Relaxed point defects in NbTa2C3 (P63/mmc)

Each is one defect in a periodic cell, named by the atoms that it adds and removes. Nearby atoms may have rearranged, and its site needn't be the most stable one. Unless it was free, the lattice is the bulk crystal's, which may come from another functional.

One interstitial H atom (C18HNb6Ta12), relaxed in r2SCAN with the lattice free:
37
Lattice="-4.7342 -2.746 0 4.7232 -2.727 0 0 0 15.8445" pbc="T T T"
Nb 1.548 -2.746 0.02
C -0.024 -3.656 1.304
C 3.116 -3.652 1.312
C 1.55 -0.931 1.304
Ta -1.564 -4.529 2.508
Ta -3.199 -1.906 2.508
Ta -0.049 -1.824 2.53
H 2.512 -3.303 3.958
C -1.602 -2.752 3.958
C 1.528 -2.735 3.958
C -0.022 -0.015 3.958
Ta -1.564 -4.529 5.408
Ta -3.199 -1.906 5.408
Ta -0.049 -1.824 5.386
C -0.024 -3.656 6.612
C 3.116 -3.652 6.604
C 1.55 -0.931 6.612
Nb -1.603 -2.751 7.947
Nb 1.548 -2.746 7.897
Nb -0.023 -0.015 7.947
C -0.028 -1.836 9.25
C 1.545 -4.569 9.253
C 3.125 -1.832 9.253
Ta -0.027 -3.657 10.47
Ta 3.115 -3.651 10.471
Ta 1.549 -0.927 10.47
C -1.608 -2.75 11.88
C 1.545 -2.745 11.88
C 4.696 -2.738 11.88
Ta -0.027 -3.657 13.291
Ta 3.115 -3.651 13.29
Ta 1.549 -0.927 13.291
C 1.545 -4.569 14.507
C -0.028 -1.836 14.511
C 3.125 -1.832 14.507
Nb -1.603 -2.751 15.814
Nb -0.023 -0.015 15.814
